Relaxed structures: P4/nmm PrSF(001) on R-3m RbHoS2(11-20)

7 cells of PrSF(001) on 2 of RbHoS2(11-20), with [210] along [2-201]; the film is strained by +0.4% and −4.4% in the plane and +2.4% along its normal. The learned potential PET-MAD placed the film on the substrate, for up to three pairs of terminations. DFT then relaxed up to 6 Å on each side of the interface, with the rest of the substrate held and the rest of the film rigid, and the same atoms of each slab alone.

The interface (42 F, 18 Ho, 42 Pr, 18 Rb and 78 S atoms), relaxed in r2SCAN+rVV10:
198
Lattice="-4.6448 7.6049 0 -9.2895 -7.6049 0 0 0 51.84" pbc="T T F"
Rb -9.289 -7.603 6.635
Rb -6.966 0.002 6.635
S -6.796 -5.21 6.919
S -9.455 -2.39 6.919
S -4.474 2.395 6.919
S -7.133 5.215 6.919
Ho -11.61 -3.799 7.336
Ho -4.643 -3.799 7.336
Ho -8.127 -3.8 8.85
Rb -10.449 0.002 8.891
Rb -3.482 0.001 8.891
Ho -5.805 3.805 8.85
S -10.4 -5.357 9.031
S -5.855 -2.243 9.03
S -8.078 2.247 9.031
S -3.532 5.362 9.03
S -6.96 -5.256 11.004
S -9.295 -2.348 11.005
Rb -13.931 -0.001 11.045
Rb -6.964 -0.001 11.045
S -4.637 2.349 11.004
S -6.972 5.257 11.005
Ho -4.644 -3.801 11.082
Ho -2.322 3.804 11.082
S -10.451 -5.267 13.052
Ho -8.128 -3.802 13.052
S -5.806 -2.338 13.052
Rb -10.451 0 13.052
Rb -3.484 0 13.052
S -8.128 2.338 13.052
Ho -5.806 3.802 13.052
S -3.484 5.267 13.052
S -6.967 -5.267 15.063
Ho -4.645 -3.802 15.063
S -9.29 -2.338 15.063
Rb -6.967 0 15.063
Rb 0 0 15.063
S -4.645 2.338 15.063
Ho -2.322 3.802 15.063
S -6.967 5.267 15.063
S -10.451 -5.267 17.074
Ho -8.128 -3.802 17.074
S -5.806 -2.338 17.074
Rb -10.451 0 17.074
Rb -3.484 0 17.074
S -8.128 2.338 17.074
Ho -5.806 3.802 17.074
S -3.484 5.267 17.074
Ho -4.647 -3.803 19.049
Rb -6.969 -0.001 19.049
Rb -0.002 -0.001 19.041
Ho -2.323 3.802 19.022
S -6.93 -5.329 19.069
S -9.252 -2.422 19.14
S -4.684 2.42 19.136
S -7.008 5.327 19.065
S -10.5 -5.358 21.049
S -3.439 5.353 21.048
S -5.89 -2.347 21.064
S -8.051 2.342 21.062
Ho -8.041 -3.989 21.193
Rb -3.713 0.145 21.241
Ho -5.898 3.986 21.186
Rb -10.23 -0.148 21.251
Ho -2.329 3.798 22.821
Ho -9.288 3.801 22.905
S -6.649 -5.435 23.037
Rb -0.005 -0.005 22.994
S -7.287 5.436 23.018
Rb -6.972 -0.003 23.132
S -9.237 -2.75 23.265
S -4.713 2.744 23.262
S -6.197 -2.635 25.358
S -7.774 2.646 25.355
S -9.643 -0.44 25.618
S -4.331 0.443 25.619
S -2.341 3.807 25.593
S -8.451 -6.044 25.69
S -5.528 6.049 25.695
Pr -8.938 -3.212 26.195
Pr -5.033 3.218 26.19
Pr -3.587 -2.189 26.413
Pr -10.392 2.195 26.396
Pr -12.268 -1.073 26.713
Pr -6.988 0.003 26.701
Pr -1.707 1.079 26.711
F -7.307 -4.303 28.047
F -4.666 -3.801 28.028
F -9.985 -4.827 28.13
F -10.611 -2.169 28.138
F -7.976 -1.691 28.061
F -5.998 1.699 28.059
F -3.365 2.174 28.136
F -6.671 4.308 28.051
F -3.989 4.832 28.13
F -5.335 -1.114 28.156
F -2.687 -0.6 28.162
F -0.021 0.003 28.245
F -11.288 0.609 28.159
F -8.641 1.118 28.154
Pr -8.318 -5.927 29.733
Pr -6.321 -2.74 29.712
Pr -9.64 -0.544 29.741
Pr -4.336 0.55 29.742
Pr -7.656 2.743 29.712
Pr -2.343 3.805 29.723
Pr -5.658 5.932 29.734
S -8.979 -3.257 30.626
S -3.67 -2.171 30.626
S -12.296 -1.084 30.626
S -6.988 0.002 30.626
S -1.68 1.089 30.626
S -10.306 2.175 30.626
S -4.997 3.261 30.626
S -8.315 -5.973 32.699
S -6.324 -2.714 32.699
S -9.642 -0.541 32.699
S -4.334 0.546 32.699
S -7.651 2.718 32.699
S -2.343 3.805 32.699
S -5.661 5.978 32.699
Pr -8.979 -3.257 33.594
Pr -3.671 -2.171 33.594
Pr -12.297 -1.085 33.594
Pr -6.989 0.002 33.594
Pr -1.681 1.088 33.594
Pr -10.306 2.175 33.594
Pr -4.998 3.261 33.594
F -9.974 -4.887 35.208
F -7.32 -4.342 35.21
F -4.665 -3.8 35.208
F -10.638 -2.169 35.21
F -7.983 -1.628 35.208
F -5.329 -1.083 35.21
F -2.675 -0.541 35.208
F -0.021 0.003 35.21
F -11.301 0.545 35.208
F -8.647 1.09 35.21
F -5.993 1.632 35.208
F -3.339 2.176 35.21
F -6.656 4.349 35.21
F -4.002 4.891 35.208
Pr -8.316 -5.972 36.824
Pr -6.325 -2.713 36.824
Pr -9.643 -0.54 36.824
Pr -4.334 0.546 36.824
Pr -7.652 2.719 36.824
Pr -2.344 3.805 36.824
Pr -5.661 5.978 36.824
S -8.979 -3.257 37.718
S -3.67 -2.171 37.718
S -12.296 -1.084 37.718
S -6.988 0.002 37.718
S -1.68 1.089 37.718
S -10.306 2.175 37.718
S -4.997 3.261 37.718
S -8.315 -5.973 39.791
S -6.324 -2.714 39.791
S -9.642 -0.541 39.791
S -4.334 0.546 39.791
S -7.651 2.718 39.791
S -2.343 3.805 39.791
S -5.661 5.978 39.791
Pr -8.979 -3.258 40.707
Pr -3.671 -2.172 40.707
Pr -12.297 -1.086 40.707
Pr -6.989 0.001 40.707
Pr -1.68 1.087 40.707
Pr -10.306 2.174 40.707
Pr -4.998 3.26 40.707
F -9.97 -4.889 42.358
F -7.314 -4.346 42.37
F -4.661 -3.803 42.358
F -10.632 -2.173 42.37
F -7.979 -1.63 42.358
F -5.324 -1.087 42.37
F -2.671 -0.544 42.358
F -0.015 -0.001 42.37
F -11.297 0.543 42.358
F -8.641 1.086 42.37
F -5.989 1.629 42.358
F -3.333 2.172 42.37
F -6.651 4.345 42.37
F -3.998 4.888 42.358
Pr -8.312 -5.977 44.034
Pr -6.321 -2.718 44.034
Pr -9.639 -0.545 44.034
Pr -4.33 0.541 44.034
Pr -7.648 2.714 44.034
Pr -2.34 3.801 44.034
Pr -5.658 5.973 44.034
S -8.974 -3.257 45.014
S -3.666 -2.171 45.014
S -12.292 -1.084 45.014
S -6.983 0.002 45.014
S -1.675 1.089 45.014
S -10.301 2.175 45.014
S -4.993 3.261 45.014

The strained slab of P4/nmm PrSF(001) alone (42 F, 42 Pr and 42 S atoms), relaxed in r2SCAN+rVV10:
126
Lattice="-4.6448 7.6049 0 -9.2895 -7.6049 0 0 0 33.6" pbc="T T F"
S -8.321 -5.977 7.112
S -6.331 -2.718 7.112
S -9.649 -0.545 7.112
S -4.34 0.541 7.112
S -7.658 2.714 7.112
S -2.35 3.8 7.112
S -5.667 5.973 7.112
Pr -8.985 -3.261 8.09
Pr -3.677 -2.175 8.09
Pr -12.303 -1.088 8.09
Pr -6.994 -0.002 8.09
Pr -1.686 1.084 8.09
Pr -10.312 2.171 8.09
Pr -5.004 3.257 8.09
F -9.981 -4.891 9.701
F -7.326 -4.347 9.717
F -4.672 -3.804 9.701
F -10.643 -2.175 9.717
F -7.99 -1.632 9.701
F -5.335 -1.088 9.717
F -2.682 -0.545 9.701
F -0.027 -0.002 9.717
F -11.308 0.541 9.701
F -8.653 1.085 9.717
F -5.999 1.628 9.701
F -3.344 2.171 9.717
F -6.662 4.344 9.717
F -4.009 4.887 9.701
Pr -8.322 -5.977 11.322
Pr -6.331 -2.718 11.322
Pr -9.649 -0.545 11.322
Pr -4.34 0.542 11.322
Pr -7.658 2.715 11.322
Pr -2.35 3.801 11.322
Pr -5.667 5.974 11.322
S -8.985 -3.261 12.219
S -3.677 -2.174 12.219
S -12.303 -1.088 12.219
S -6.994 -0.001 12.219
S -1.686 1.085 12.219
S -10.312 2.171 12.219
S -5.004 3.258 12.219
S -8.321 -5.977 14.292
S -6.331 -2.717 14.292
S -9.648 -0.545 14.292
S -4.34 0.542 14.292
S -7.658 2.715 14.292
S -2.349 3.801 14.292
S -5.667 5.974 14.292
Pr -8.986 -3.261 15.187
Pr -3.678 -2.175 15.187
Pr -12.304 -1.088 15.187
Pr -6.995 -0.002 15.187
Pr -1.687 1.085 15.187
Pr -10.313 2.171 15.187
Pr -5.005 3.257 15.187
F -9.98 -4.891 16.801
F -7.326 -4.346 16.802
F -4.672 -3.804 16.801
F -10.644 -2.173 16.802
F -7.99 -1.631 16.801
F -5.336 -1.087 16.802
F -2.681 -0.545 16.801
F -0.028 0 16.802
F -11.307 0.541 16.801
F -8.653 1.086 16.802
F -5.999 1.628 16.801
F -3.345 2.172 16.802
F -6.663 4.345 16.802
F -4.008 4.887 16.801
Pr -8.322 -5.976 18.416
Pr -6.331 -2.717 18.416
Pr -9.649 -0.544 18.416
Pr -4.341 0.543 18.416
Pr -7.658 2.715 18.416
Pr -2.35 3.802 18.416
Pr -5.668 5.975 18.416
S -8.985 -3.261 19.311
S -3.677 -2.174 19.311
S -12.303 -1.088 19.311
S -6.994 -0.001 19.311
S -1.686 1.085 19.311
S -10.312 2.171 19.311
S -5.004 3.258 19.311
S -8.321 -5.977 21.384
S -6.331 -2.717 21.384
S -9.648 -0.545 21.384
S -4.34 0.542 21.384
S -7.658 2.715 21.384
S -2.349 3.801 21.384
S -5.667 5.974 21.384
Pr -8.986 -3.262 22.299
Pr -3.677 -2.176 22.299
Pr -12.303 -1.089 22.299
Pr -6.995 -0.003 22.299
Pr -1.687 1.084 22.299
Pr -10.313 2.17 22.299
Pr -5.005 3.256 22.299
F -9.976 -4.893 23.95
F -7.321 -4.35 23.963
F -4.668 -3.807 23.95
F -10.639 -2.177 23.963
F -7.986 -1.634 23.95
F -5.33 -1.091 23.963
F -2.677 -0.547 23.95
F -0.022 -0.004 23.963
F -11.303 0.539 23.95
F -8.648 1.082 23.963
F -5.995 1.625 23.95
F -3.34 2.168 23.963
F -6.657 4.341 23.963
F -4.004 4.885 23.95
Pr -8.318 -5.981 25.627
Pr -6.328 -2.722 25.627
Pr -9.645 -0.549 25.627
Pr -4.337 0.538 25.627
Pr -7.655 2.711 25.627
Pr -2.346 3.797 25.627
Pr -5.664 5.97 25.627
S -8.98 -3.261 26.607
S -3.672 -2.174 26.607
S -12.298 -1.088 26.607
S -6.99 -0.002 26.607
S -1.681 1.085 26.607
S -10.307 2.171 26.607
S -4.999 3.258 26.607
